Relaxed point defects in Ag5InGa24Se40 (P1)

Each is one defect in a periodic cell, named by the atoms that it adds and removes. Nearby atoms may have rearranged, and its site needn't be the most stable one. Unless it was free, the lattice is the bulk crystal's, which may come from another functional.

One In vacancy (Ag10Ga48InSe80, charge -3), relaxed in r2SCAN+rVV10:
139
Lattice="1.2173 11.1789 -0.0015 3.1764 -0.3556 11.8121 22.1906 -5.23 -11.8002" pbc="T T T"
Se 20.769 -0.838 -10.706
Se 21.365 4.757 -10.699
Ga 21.896 -2.372 -9.313
Ga 22.572 3.342 -9.219
Se 17.752 -0.5 -8.821
Se 18.365 5.08 -8.81
Se 20.049 -3.656 -8.2
Se 20.659 1.928 -8.221
Ga 16.792 6.607 -7.758
Se 23.086 -0.953 -7.678
Ga 16.191 1.028 -7.749
Se 23.741 4.472 -7.493
Ga 18.619 -2.019 -7.146
Ga 19.258 3.557 -7.138
Ga 22.297 6.017 -6.563
Se 14.595 -0.204 -6.475
Se 15.2 5.377 -6.478
Ga 21.63 0.561 -6.435
Se 16.712 -3.15 -6.081
Se 17.341 2.436 -6.069
In 24.063 -2.616 -5.903
Ga 12.926 1.287 -5.68
Ga 13.536 6.873 -5.683
Se 19.806 -0.798 -5.393
Se 20.421 4.823 -5.386
Se 22.779 1.804 -4.86
Se 22.067 -3.863 -4.766
Se 11.154 -0.03 -4.762
Se 11.765 5.558 -4.761
Ga 18.919 6.499 -4.461
Ga 18.34 0.912 -4.449
Se 13.614 -2.881 -4.07
Se 14.222 2.713 -4.072
Ag 9.617 1.717 -3.54
Ag 10.229 7.305 -3.539
Se 16.499 -0.403 -3.449
Se 17.094 5.174 -3.448
Ga 23.673 0.319 -3.231
Ga 24.513 5.742 -3.187
Se 18.972 -3.334 -2.977
Ga 12.02 -1.346 -3.008
Se 19.616 2.279 -2.994
Ga 12.624 4.241 -3.004
Se 21.99 -1.172 -2.408
Ga 15.035 1.2 -2.372
Se 22.649 4.454 -2.409
Ga 15.641 6.782 -2.371
Se 7.654 0.477 -2.342
Se 8.264 6.068 -2.34
Se 24.506 -3.91 -1.81
Ga 17.512 -1.927 -1.755
Se 25.073 1.65 -1.833
Ga 18.131 3.653 -1.756
Se 11.062 2.992 -1.739
Se 11.679 8.583 -1.743
Se 13.172 0.042 -1.312
Se 13.773 5.632 -1.31
Ag 20.425 0.517 -1.212
Ag 21.06 6.095 -1.202
Ga 8.769 -1.107 -0.93
Ga 9.373 4.485 -0.925
Se 15.646 -3.171 -0.662
Ga 22.943 -2.51 -0.653
Se 16.258 2.413 -0.661
Ga 23.566 3.087 -0.649
Se 4.586 1.045 -0.51
Se 5.2 6.641 -0.507
Ag 25.347 -5.564 0.014
Se 18.451 -0.693 0.02
Ag 25.956 0.053 -0.001
Se 7.612 3.157 -0.02
Se 19.07 4.892 0.018
Se 8.229 8.743 -0.028
Ga 14.17 -1.479 0.326
Ga 14.781 4.11 0.321
Se 21.278 -3.798 0.545
Se 21.887 1.788 0.526
Se 10.057 0.323 0.69
Ga 3.017 2.473 0.668
Se 10.666 5.914 0.69
Ga 3.622 8.073 0.674
Ag 5.522 -0.669 1.212
Ag 6.14 4.941 1.224
Se 12.95 2.8 1.31
Se 13.555 8.39 1.312
Ga 19.662 -2.303 1.368
Ga 20.282 3.284 1.368
Se 15.442 -0.119 1.789
Ga 8.445 1.861 1.758
Se 16.05 5.472 1.783
Se 1.906 6.879 1.847
Ga 9.038 7.443 1.761
Se 1.329 1.24 1.875
Se 17.867 -3.606 2.309
Se 18.483 1.988 2.315
Ga 10.859 -1.178 2.397
Se 4.12 3.787 2.387
Ga 11.466 4.411 2.392
Se 4.766 9.331 2.394
Se 6.882 0.65 3.049
Ga 13.938 1.263 3.007
Ga 14.545 6.851 3.007
Se 7.505 6.228 3.066
Se 9.623 3.248 3.448
Se 10.229 8.84 3.441
Ag 16.369 -1.868 3.545
Ag 16.97 3.722 3.538
Ga 5.232 2.24 3.782
Ga 5.751 7.717 3.838
Se 12.102 0.036 4.104
Se 12.702 5.631 4.101
Se 14.958 2.521 4.736
Se 15.569 8.11 4.735
Se 3.476 0.855 4.766
Se 3.974 6.558 4.858
Ga 10.604 1.733 5.104
Ga 11.201 7.327 5.104
Se 6.509 3.558 5.467
Se 7.107 9.144 5.453
Se 8.788 0.418 6.058
Se 9.39 6.012 6.065
Se 11.919 3.108 6.505
Ga 4.906 5.17 6.461
Se 12.525 8.693 6.507
Ga 4.277 -0.551 6.607
Ga 7.289 2.024 7.179
Ga 7.877 7.627 7.175
Se 3.755 9.413 7.53
Ga 9.769 -1.134 7.746
Se 3.232 3.917 7.704
Ga 10.382 4.461 7.743
Se 5.482 0.823 8.237
Se 6.086 6.393 8.238
Se 8.609 3.219 8.835
Se 9.205 8.811 8.836
Ga 6.43 -0.727 9.953
Ga 7.06 4.868 9.95
Se 5.299 3.48 10.691
Se 5.895 9.057 10.679

One In vacancy (Ag10Ga48InSe80, charge -2, atomic moments summing to 0.7 μB), relaxed in r2SCAN+rVV10:
139
Lattice="1.2173 11.1789 -0.0015 3.1764 -0.3556 11.8121 22.1906 -5.23 -11.8002" pbc="T T T"
Ag 22.174 -5.191 -11.768
Se 20.772 -0.857 -10.717
Se 21.379 4.755 -10.686
Ga 21.887 -2.377 -9.292
Ga 22.568 3.332 -9.197
Se 17.762 -0.5 -8.82
Se 18.37 5.083 -8.812
Se 20.042 -3.66 -8.199
Se 20.663 1.925 -8.21
Ga 16.789 6.607 -7.755
Se 23.082 -0.95 -7.666
Ga 16.183 1.022 -7.75
Se 23.749 4.473 -7.481
Ga 18.615 -2.016 -7.139
Ga 19.244 3.558 -7.137
Ga 22.275 6.005 -6.563
Se 14.594 -0.208 -6.474
Se 15.201 5.38 -6.478
Ga 21.617 0.561 -6.415
Se 16.718 -3.15 -6.078
Se 17.342 2.428 -6.071
In 24.064 -2.622 -5.904
Ga 12.923 1.288 -5.678
Ga 13.532 6.875 -5.678
Se 19.806 -0.791 -5.381
Se 20.415 4.819 -5.385
Se 22.842 1.806 -4.88
Se 22.061 -3.864 -4.772
Se 11.152 -0.032 -4.762
Se 11.76 5.557 -4.764
Ga 18.912 6.499 -4.453
Ga 18.326 0.913 -4.434
Se 13.615 -2.878 -4.071
Se 14.221 2.713 -4.071
Ag 9.617 1.712 -3.536
Ag 10.231 7.304 -3.538
Se 16.492 -0.408 -3.448
Se 17.09 5.173 -3.45
Ga 23.698 0.317 -3.233
Ga 24.498 5.729 -3.229
Se 18.974 -3.327 -2.981
Ga 12.016 -1.347 -3.006
Se 19.617 2.28 -2.992
Ga 12.621 4.243 -3.005
Se 22.003 -1.157 -2.413
Ga 15.028 1.201 -2.371
Se 22.647 4.459 -2.393
Ga 15.634 6.785 -2.371
Se 7.644 0.478 -2.337
Se 8.26 6.07 -2.34
Se 24.513 -3.952 -1.825
Ga 17.501 -1.928 -1.754
Se 25.094 1.658 -1.824
Ga 18.119 3.653 -1.759
Se 11.058 2.994 -1.739
Se 11.67 8.585 -1.739
Se 13.17 0.041 -1.31
Se 13.774 5.629 -1.308
Ag 20.43 0.527 -1.206
Ag 21.046 6.105 -1.2
Ga 8.762 -1.107 -0.926
Ga 9.372 4.486 -0.925
Se 15.645 -3.173 -0.662
Ga 22.948 -2.528 -0.685
Se 16.257 2.413 -0.661
Ga 23.571 3.081 -0.642
Se 4.584 1.047 -0.5
Se 5.202 6.628 -0.519
Se 18.467 -0.698 0.015
Ag 25.944 0.063 0.024
Se 7.605 3.158 -0.018
Se 19.076 4.886 0.015
Se 8.217 8.742 -0.023
Ga 14.167 -1.478 0.328
Ga 14.778 4.111 0.327
Se 21.295 -3.799 0.533
Se 21.9 1.791 0.535
Ga 3.637 8.071 0.638
Se 10.054 0.321 0.692
Ga 3.021 2.473 0.671
Se 10.662 5.913 0.691
Ag 5.522 -0.672 1.223
Ag 6.132 4.932 1.23
Se 12.946 2.795 1.308
Se 13.554 8.385 1.306
Ga 19.667 -2.302 1.374
Ga 20.279 3.285 1.377
Se 15.444 -0.12 1.787
Ga 8.452 1.863 1.755
Se 16.052 5.473 1.785
Se 1.921 6.878 1.848
Ga 9.046 7.446 1.762
Se 1.334 1.241 1.894
Se 17.877 -3.608 2.305
Se 18.485 1.984 2.31
Ga 10.861 -1.184 2.394
Se 4.102 3.798 2.406
Ga 11.471 4.41 2.39
Se 4.743 9.324 2.385
Se 6.877 0.656 3.05
Ga 13.939 1.263 3.006
Ga 14.546 6.853 3.006
Se 7.496 6.228 3.063
Se 9.624 3.245 3.447
Se 10.225 8.841 3.445
Ag 16.37 -1.871 3.54
Ag 16.973 3.721 3.536
Ga 5.235 2.242 3.782
Ga 5.758 7.718 3.826
Se 12.097 0.037 4.101
Se 12.701 5.63 4.102
Se 14.961 2.522 4.734
Se 15.571 8.11 4.733
Se 3.474 0.854 4.762
Se 3.954 6.587 4.874
Ga 10.607 1.733 5.102
Ga 11.205 7.327 5.1
Se 7.108 9.146 5.443
Se 6.508 3.565 5.462
Se 8.784 0.412 6.049
Se 9.387 6.012 6.063
Se 11.919 3.106 6.51
Ga 4.907 5.16 6.457
Se 12.524 8.694 6.508
Ga 4.299 -0.543 6.596
Ga 7.299 2.019 7.164
Ga 7.884 7.624 7.167
Se 3.768 9.403 7.505
Ga 9.775 -1.129 7.743
Se 3.24 3.906 7.706
Ga 10.388 4.464 7.742
Se 5.476 0.841 8.238
Se 6.076 6.402 8.232
Se 8.603 3.212 8.829
Se 9.196 8.819 8.831
Ga 6.441 -0.716 9.936
Ga 7.069 4.863 9.918
Se 5.294 3.506 10.717
Se 5.886 9.085 10.674

One interstitial Se atom (Ag10Ga48In2Se81, charge -2), loosely relaxed in r2SCAN+rVV10:
141
Lattice="1.2173 11.1789 -0.0015 3.1764 -0.3556 11.8121 22.1906 -5.23 -11.8002" pbc="T T T"
Se 20.782 -0.767 -10.717
Se 21.365 4.875 -10.647
Ga 22.478 3.238 -9.366
Ga 21.929 -2.305 -9.345
Se 17.765 -0.45 -8.807
Se 18.375 5.143 -8.786
Se 20.068 -3.579 -8.21
Se 20.647 1.959 -8.218
Se 23.155 -0.925 -7.685
Ga 16.178 1.07 -7.73
Se 23.676 4.658 -7.722
Ga 16.784 6.654 -7.718
Ga 18.616 -1.96 -7.132
Ga 19.241 3.621 -7.127
Se 14.625 -0.178 -6.451
Ga 21.618 0.507 -6.513
Se 15.238 5.388 -6.453
Ga 22.236 6.165 -6.504
Se 16.746 -3.103 -6.055
Se 17.37 2.472 -6.052
In 24.664 3.053 -5.914
Ga 12.925 1.308 -5.661
Ga 13.55 6.876 -5.662
Se 19.841 -0.75 -5.37
Se 20.455 4.883 -5.378
Se 22.235 -3.756 -4.853
Se 11.167 -0.025 -4.759
Se 22.584 1.891 -4.788
Se 11.806 5.516 -4.766
Ga 18.336 0.955 -4.411
Ga 18.935 6.566 -4.412
Se 13.643 -2.864 -4.073
Se 14.264 2.715 -4.06
Ag 9.587 1.699 -3.533
Ag 10.315 7.219 -3.454
Se 16.53 -0.393 -3.446
Se 17.135 5.213 -3.447
Ga 24.408 5.902 -3.151
Se 19.027 -3.253 -2.987
Ga 12.043 -1.322 -3.002
Ga 23.55 0.462 -2.968
Se 19.635 2.328 -2.985
Ga 12.659 4.234 -2.986
Ga 15.057 1.212 -2.358
Se 22.608 4.538 -2.423
Ga 15.651 6.818 -2.365
Se 21.858 -1.067 -2.326
Se 7.715 0.356 -2.273
Se 8.299 6.09 -2.275
Se 24.499 -3.841 -1.81
Se 11.079 2.98 -1.755
Ga 17.519 -1.898 -1.732
Se 25.024 1.827 -1.732
Ga 18.142 3.701 -1.747
Se 11.773 8.553 -1.716
Se 13.217 0.044 -1.299
Se 13.847 5.606 -1.293
Ag 21.029 6.197 -1.183
Ag 20.33 0.645 -1.093
Ga 9.417 4.485 -0.905
Ga 8.854 -1.179 -0.847
Se 15.684 -3.16 -0.66
Se 16.349 2.406 -0.671
Ga 22.915 -2.438 -0.638
Se 4.53 0.927 -0.576
Ga 23.497 3.247 -0.579
Se 5.18 6.522 -0.537
Se 7.666 3.1 -0.054
Se 19.1 4.938 0.022
Se 8.274 8.702 0.044
Se 18.434 -0.681 0.075
Ga 14.89 4.103 0.344
Ga 14.197 -1.471 0.364
Ga 2.951 2.43 0.449
Ga 3.624 7.975 0.548
Se 21.301 -3.757 0.561
Se 21.891 1.883 0.573
Se 10.743 5.965 0.621
Se 10.116 0.274 0.709
Ag 5.64 -0.625 1.225
Ag 6.212 4.861 1.212
Se 13.088 2.774 1.251
Se 13.606 8.38 1.325
Ga 19.664 -2.278 1.409
Ga 20.25 3.343 1.428
Ga 8.54 1.864 1.736
Se 15.451 -0.084 1.806
Se 1.286 1.271 1.783
Se 16.148 5.503 1.777
Se 1.898 6.854 1.821
Ga 9.135 7.399 1.812
Se 4.067 3.685 2.163
Ga 11.657 4.432 2.24
Se 4.781 9.273 2.214
Se 17.882 -3.581 2.333
Se 18.472 2.026 2.336
Ga 10.966 -1.156 2.47
Ga 14.62 6.859 3.004
Se 6.947 0.668 3.079
Ga 13.875 1.197 3.069
Se 7.517 6.154 3.079
Se 9.79 3.348 3.195
Ag 16.391 -1.808 3.546
Ga 4.998 1.976 3.483
Se 10.328 8.788 3.474
Ag 16.947 3.756 3.58
Ga 5.883 7.781 3.675
Se 11.989 0.178 4.141
Se 12.817 5.585 4.056
Se 3.265 0.42 4.499
Se 14.965 2.513 4.74
Se 3.991 6.53 4.7
Se 15.641 8.117 4.734
Ga 11.381 7.31 5.126
Ga 10.011 2.119 5.347
Se 7.146 9.065 5.395
Se 7.846 3.292 5.626
Se 4.889 3.032 5.677
In 2.248 2.655 5.793
Se 9.567 6.003 6.059
Se 8.881 0.087 6.217
Ga 4.393 -0.516 6.411
Se 11.843 3.072 6.525
Se 12.753 8.6 6.544
Ga 4.73 5.226 6.585
Ga 8.016 7.536 7.1
Ga 7.568 1.786 7.372
Se 3.876 9.506 7.707
Ga 9.96 -1.34 7.821
Se 2.949 4.215 7.9
Ga 10.418 4.425 7.857
Se 5.499 0.74 8.198
Se 6.182 6.32 8.159
Se 9.25 8.666 8.848
Se 8.773 3.081 9.101
Ga 6.448 -0.866 9.838
Ga 7.119 4.714 9.878
Se 5.217 3.46 10.524
Se 5.861 8.995 10.62
Ag 3.793 5.279 11.719
Ag 4.381 10.816 11.72

One interstitial Se atom (Ag10Ga48In2Se81, charge -1, atomic moments summing to 0.6 μB), relaxed in r2SCAN+rVV10:
141
Lattice="1.2173 11.1789 -0.0015 3.1764 -0.3556 11.8121 22.1906 -5.23 -11.8002" pbc="T T T"
Se 20.771 -0.76 -10.761
Se 21.36 4.869 -10.684
Ga 21.894 -2.295 -9.368
Ga 22.461 3.235 -9.39
Se 17.758 -0.454 -8.826
Se 18.36 5.14 -8.809
Se 20.037 -3.58 -8.238
Se 20.62 1.968 -8.248
Se 23.107 -0.911 -7.717
Ga 16.176 1.063 -7.744
Se 23.655 4.664 -7.745
Ga 16.78 6.652 -7.732
Ga 18.596 -1.962 -7.145
Ga 19.217 3.622 -7.147
Ga 21.577 0.513 -6.549
Ga 22.192 6.156 -6.535
Se 14.634 -0.19 -6.449
Se 15.243 5.39 -6.445
Se 16.728 -3.106 -6.065
Se 17.353 2.467 -6.066
In 24.635 3.08 -5.921
Ga 12.955 1.292 -5.635
Ga 13.566 6.873 -5.632
Se 19.819 -0.752 -5.387
Se 20.43 4.87 -5.394
Se 22.16 -3.775 -4.857
Se 22.571 1.876 -4.816
Se 11.193 -0.035 -4.719
Se 11.812 5.528 -4.729
Ga 18.314 0.948 -4.423
Ga 18.915 6.557 -4.427
Se 13.644 -2.868 -4.038
Se 14.264 2.715 -4.037
Ag 9.65 1.678 -3.452
Se 16.511 -0.4 -3.442
Se 17.116 5.201 -3.448
Ag 10.33 7.246 -3.429
Ga 24.387 5.902 -3.166
Se 19.008 -3.263 -3.004
Ga 12.053 -1.338 -2.956
Ga 23.537 0.45 -3.005
Se 19.608 2.324 -2.997
Ga 12.664 4.232 -2.956
Se 22.595 4.526 -2.452
Se 21.849 -1.078 -2.365
Se 7.7 0.4 -2.262
Ga 15.058 1.205 -2.34
Se 8.336 6.06 -2.258
Ga 15.655 6.8 -2.343
Se 24.489 -3.835 -1.847
Se 25.015 1.822 -1.781
Ga 17.518 -1.904 -1.74
Se 11.115 2.973 -1.684
Ga 18.125 3.697 -1.748
Se 11.75 8.572 -1.662
Se 13.215 0.044 -1.266
Se 13.824 5.621 -1.267
Ag 21.018 6.183 -1.207
Ag 20.337 0.638 -1.124
Ga 9.435 4.462 -0.856
Ga 8.832 -1.145 -0.828
Ga 22.899 -2.441 -0.666
Se 16.324 2.412 -0.65
Se 15.691 -3.174 -0.648
Se 4.545 0.968 -0.57
Ga 23.489 3.236 -0.611
Se 5.183 6.559 -0.57
Se 19.087 4.938 0.012
Se 18.444 -0.684 0.054
Se 7.685 3.105 0.051
Se 8.275 8.712 0.07
Ga 14.218 -1.48 0.363
Ga 2.921 2.442 0.436
Ga 14.856 4.106 0.354
Se 21.293 -3.768 0.534
Se 21.884 1.878 0.548
Ga 3.612 8.013 0.518
Se 10.724 5.894 0.746
Se 10.104 0.3 0.776
Ag 5.608 -0.612 1.231
Ag 6.159 4.895 1.198
Se 13.049 2.763 1.304
Se 13.62 8.366 1.339
Ga 19.663 -2.284 1.391
Ga 20.243 3.339 1.403
Se 15.513 -0.116 1.797
Se 1.263 1.281 1.765
Se 16.133 5.482 1.793
Se 1.892 6.866 1.768
Ga 9.118 7.402 1.841
Ga 8.514 1.853 1.854
Se 4.024 3.713 2.151
Se 4.766 9.279 2.228
Se 17.878 -3.587 2.317
Se 18.468 2.018 2.321
Ga 10.935 -1.216 2.447
Ga 11.606 4.372 2.398
Ga 14.014 1.25 3.029
Ga 14.629 6.845 3.029
Se 6.885 0.666 3.137
Se 7.493 6.158 3.08
Ga 4.91 1.964 3.431
Se 9.796 3.198 3.475
Se 10.316 8.785 3.519
Ag 16.401 -1.842 3.574
Ag 16.979 3.75 3.588
Ga 5.853 7.78 3.694
Se 12.213 -0.014 4.132
Se 12.833 5.579 4.123
Se 3.248 0.441 4.512
Se 3.953 6.534 4.691
Se 14.995 2.519 4.773
Se 15.638 8.106 4.761
Ga 10.727 1.661 5.161
Ga 11.382 7.289 5.152
Se 7.154 9.056 5.39
Se 5.008 3.069 5.631
Se 7.444 3.59 5.622
In 2.134 2.643 5.807
Se 8.977 0.253 6.114
Se 9.565 5.968 6.082
Ga 4.414 -0.501 6.402
Se 11.996 3.072 6.576
Ga 4.666 5.263 6.598
Se 12.721 8.619 6.566
Ga 7.992 7.526 7.107
Ga 7.658 1.936 7.269
Se 3.881 9.532 7.685
Ga 9.943 -1.26 7.797
Ga 10.478 4.412 7.846
Se 2.963 4.176 7.904
Se 5.606 0.79 8.107
Se 6.143 6.356 8.173
Se 9.265 8.719 8.799
Se 8.81 3.112 9.061
Ga 6.479 -0.803 9.808
Ga 7.111 4.743 9.859
Se 5.227 3.461 10.486
Se 5.888 9.054 10.58
Ag 3.147 -0.347 11.694
Ag 3.783 5.275 11.672

One interstitial Ga atom (Ag10Ga49In2Se80, charge +3), relaxed in r2SCAN+rVV10:
141
Lattice="1.2173 11.1789 -0.0015 3.1764 -0.3556 11.8121 22.1906 -5.23 -11.8002" pbc="T T T"
Se 20.77 -0.808 -10.698
Se 21.365 4.777 -10.685
Ga 21.83 -2.355 -9.279
Ga 22.459 3.224 -9.296
Se 17.745 -0.495 -8.818
Se 18.344 5.097 -8.811
Se 20.003 -3.647 -8.205
Se 20.618 1.947 -8.208
Ga 16.151 1.022 -7.754
Se 23.079 -0.934 -7.656
Se 23.696 4.654 -7.664
Ga 16.746 6.613 -7.748
Ga 18.541 -1.999 -7.122
Ga 19.155 3.59 -7.126
Se 14.594 -0.226 -6.463
Ga 21.503 0.495 -6.488
Se 15.184 5.376 -6.452
Ga 22.116 6.074 -6.492
Se 16.693 -3.165 -6.058
Se 17.304 2.426 -6.062
In 23.985 -2.597 -5.861
In 24.601 2.99 -5.871
Ga 12.938 1.286 -5.696
Ga 13.517 6.883 -5.685
Se 19.78 -0.798 -5.355
Se 20.389 4.79 -5.355
Se 11.157 -0.051 -4.782
Se 11.744 5.548 -4.754
Se 22.019 -3.864 -4.736
Se 22.633 1.729 -4.736
Ga 18.271 0.926 -4.406
Ga 18.88 6.515 -4.405
Se 13.603 -2.878 -4.074
Se 14.223 2.71 -4.077
Ag 9.83 1.842 -3.632
Ag 10.241 7.295 -3.549
Se 16.467 -0.426 -3.444
Se 17.075 5.164 -3.444
Se 18.975 -3.309 -2.979
Ga 12.065 -1.317 -3.007
Ga 23.73 0.258 -3.041
Se 19.582 2.282 -2.981
Ga 12.686 4.269 -3.012
Ga 24.338 5.845 -3.045
Se 7.814 0.437 -2.498
Se 21.97 -1.155 -2.393
Ga 15.038 1.211 -2.366
Se 22.584 4.428 -2.391
Ga 15.642 6.801 -2.37
Se 8.209 6.11 -2.338
Se 24.487 -3.864 -1.807
Se 25.106 1.713 -1.799
Se 11.663 8.599 -1.771
Ga 17.499 -1.914 -1.735
Se 11.092 3.001 -1.71
Ga 18.108 3.676 -1.735
Ga 6.311 1.995 -1.437
Se 13.168 0.056 -1.298
Se 13.778 5.645 -1.296
Ag 20.391 0.55 -1.188
Ag 21.007 6.136 -1.19
Ga 9.489 4.579 -1.049
Ga 8.829 -1.161 -0.819
Se 15.656 -3.182 -0.653
Se 16.268 2.406 -0.65
Ga 22.88 -2.494 -0.6
Ga 23.497 3.09 -0.598
Se 5.195 6.721 -0.518
Se 4.472 0.913 -0.346
Se 8.213 8.723 -0.054
Ag 25.287 -5.499 0.029
Se 18.46 -0.689 0.033
Ag 25.944 0.043 -0.002
Se 19.071 4.903 0.031
Se 7.628 3.303 0.118
Ga 14.198 -1.474 0.316
Ga 14.808 4.115 0.315
Se 21.27 -3.809 0.566
Se 21.878 1.779 0.564
Se 10.069 0.347 0.689
Se 10.65 5.921 0.686
Ga 3.591 8.103 0.689
Ga 2.907 2.625 0.764
Ag 5.612 -0.813 1.341
Se 12.963 2.788 1.294
Ag 6.025 5.091 1.28
Se 13.562 8.382 1.276
Ga 19.629 -2.303 1.395
Ga 20.239 3.288 1.393
Se 15.473 -0.125 1.781
Ga 8.49 1.781 1.836
Se 16.081 5.473 1.775
Ga 9.081 7.462 1.766
Se 1.309 1.274 1.887
Se 1.921 6.855 1.864
Se 17.841 -3.612 2.309
Se 18.455 1.976 2.306
Ga 10.929 -1.201 2.391
Se 4.11 3.83 2.445
Ga 11.527 4.4 2.362
Se 4.696 9.394 2.423
Ga 14.008 1.283 2.99
Ga 14.603 6.874 2.978
Se 6.847 0.645 3.09
Se 7.498 6.258 3.079
Se 9.613 3.273 3.419
Se 10.232 8.871 3.425
Ag 16.985 3.734 3.543
Ag 16.361 -1.869 3.555
Ga 5.205 2.232 3.803
Ga 5.834 7.825 3.777
Se 12.13 0.042 4.088
Se 12.729 5.634 4.069
Se 14.965 2.538 4.742
Se 15.542 8.127 4.744
Se 3.416 0.872 4.776
Se 4.036 6.469 4.77
Ga 10.649 1.734 5.021
Ga 11.254 7.323 5.024
Se 6.499 3.577 5.463
Se 7.112 9.155 5.469
Se 8.786 0.429 6.003
Se 9.41 6.006 6.023
Se 11.972 3.105 6.432
Ga 4.309 -0.502 6.547
Se 12.545 8.686 6.483
Ga 4.918 5.117 6.557
Ga 7.267 1.958 7.103
Ga 7.924 7.582 7.149
Ga 9.721 -1.179 7.609
Se 3.225 3.901 7.738
Ga 10.54 4.521 7.651
Se 3.829 9.485 7.74
Se 6.075 6.439 8.242
Se 5.455 0.846 8.253
Se 8.576 3.296 8.753
Se 9.235 8.793 8.831
Ga 6.413 -0.802 9.818
Ga 6.965 4.974 10.045
Se 5.288 3.46 10.665
Se 5.875 9.124 10.72

One interstitial Ga atom (Ag10Ga49In2Se80, charge +1), loosely relaxed in r2SCAN+rVV10:
141
Lattice="1.2173 11.1789 -0.0015 3.1764 -0.3556 11.8121 22.1906 -5.23 -11.8002" pbc="T T T"
Se 20.988 -0.944 -10.817
Se 21.403 4.806 -10.678
Ga 22.517 3.221 -9.33
Ga 21.95 -2.438 -9.225
Se 18.352 5.127 -8.785
Se 17.654 -0.595 -8.592
Se 20.029 -3.627 -8.162
Se 20.634 1.937 -8.236
Se 23.123 -0.921 -7.661
Ga 16.091 1.078 -7.674
Se 23.72 4.646 -7.676
Ga 16.728 6.621 -7.705
Ga 19.185 3.572 -7.137
Ga 18.594 -2.062 -6.939
Se 14.532 -0.201 -6.456
Ga 21.543 0.493 -6.496
Se 15.158 5.363 -6.47
Ga 22.174 6.063 -6.488
Se 16.681 -3.202 -5.982
Se 17.311 2.464 -6.047
Ga 13.484 6.875 -5.666
Ga 12.852 1.293 -5.65
Se 20.408 4.79 -5.373
Se 19.833 -0.756 -5.269
Se 22.089 -3.823 -4.781
Se 11.097 -0.046 -4.76
Se 22.686 1.756 -4.773
Se 11.726 5.541 -4.764
Ga 18.246 0.94 -4.394
Ga 18.861 6.454 -4.368
Se 13.575 -2.879 -4.07
Se 14.186 2.714 -4.068
Se 16.439 -0.408 -3.463
Ag 9.596 1.716 -3.526
Ag 10.22 7.298 -3.531
Se 17.026 5.152 -3.433
Ga 24.441 5.826 -3.192
Ga 23.8 0.255 -3.125
Se 18.951 -3.328 -2.976
Ga 11.967 -1.35 -3.002
Se 19.541 2.368 -3.022
Ga 12.577 4.237 -2.995
Se 22.649 4.489 -2.464
Se 22.042 -1.158 -2.392
Ga 14.971 1.211 -2.36
Ga 15.562 6.791 -2.362
Se 7.631 0.479 -2.321
Se 8.247 6.071 -2.328
Se 24.592 -3.952 -1.875
Ga 17.403 -1.958 -1.778
Se 25.143 1.714 -1.836
Se 11.037 2.973 -1.724
Ga 18.019 3.678 -1.713
Se 11.65 8.565 -1.724
Ag 20.23 0.53 -1.38
Se 13.136 0.031 -1.308
Se 13.732 5.618 -1.298
Ag 21.019 6.099 -1.203
Ga 8.754 -1.113 -0.923
Ga 9.362 4.477 -0.926
Se 15.604 -3.196 -0.657
Ga 22.991 -2.657 -0.692
Ga 23.658 3.218 -0.702
Se 16.225 2.395 -0.635
Se 4.613 1.027 -0.513
Se 5.231 6.617 -0.51
Se 18.396 -0.747 -0.007
Ag 0.04 0.014 -0.008
Se 7.602 3.135 -0.017
Se 19.007 4.972 0.008
Se 8.209 8.725 -0.018
Ga 14.134 -1.478 0.336
Se 21.785 2.1 0.324
Ga 14.737 4.111 0.346
Se 21.317 -3.866 0.551
Ga 3.056 2.452 0.641
Ga 3.675 8.05 0.635
Ga 21.66 -0.445 0.68
Se 10.058 0.31 0.686
Se 10.665 5.897 0.687
Ag 5.552 -0.675 1.222
Ag 6.16 4.91 1.224
Se 12.925 2.774 1.308
Se 13.538 8.367 1.304
Ga 19.64 -2.352 1.357
Ga 20.147 3.435 1.46
Ga 8.479 1.853 1.749
Ga 9.089 7.443 1.747
Se 15.429 -0.124 1.78
Se 16.035 5.468 1.783
Se 1.367 1.215 1.879
Se 1.959 6.856 1.885
Se 17.855 -3.62 2.321
Se 18.475 1.952 2.283
Ga 10.866 -1.188 2.39
Se 4.108 3.773 2.383
Ga 11.474 4.402 2.394
Se 4.729 9.356 2.39
Ga 13.928 1.257 3.008
Ga 14.534 6.851 3.009
Se 6.9 0.631 3.057
Se 7.52 6.209 3.054
Se 9.618 3.243 3.445
Se 10.228 8.833 3.443
Ag 16.334 -1.866 3.534
Ag 16.945 3.705 3.519
Ga 5.28 2.227 3.722
Ga 5.899 7.802 3.72
Se 12.102 0.018 4.104
Se 12.708 5.611 4.106
Se 3.483 0.844 4.744
Se 14.944 2.527 4.729
Se 4.098 6.415 4.738
Se 15.558 8.112 4.731
Ga 10.626 1.728 5.082
Ga 11.231 7.32 5.084
Se 6.53 3.536 5.449
Se 7.157 9.121 5.431
In 1.932 2.619 5.883
In 2.526 8.181 5.855
Se 8.808 0.394 6.044
Se 9.414 5.985 6.045
Ga 4.444 -0.49 6.519
Se 11.943 3.091 6.491
Ga 5.041 5.109 6.542
Se 12.547 8.679 6.497
Ga 7.368 1.997 7.168
Ga 7.974 7.59 7.168
Ga 9.829 -1.133 7.738
Se 3.277 3.915 7.714
Ga 10.445 4.457 7.732
Se 3.902 9.472 7.665
Se 5.514 0.82 8.238
Se 6.127 6.413 8.25
Se 8.647 3.205 8.823
Se 9.246 8.795 8.828
Ga 6.502 -0.768 9.934
Ga 7.125 4.818 9.935
Se 5.328 3.457 10.663
Se 5.926 9.048 10.671
Ag 3.931 5.35 11.738
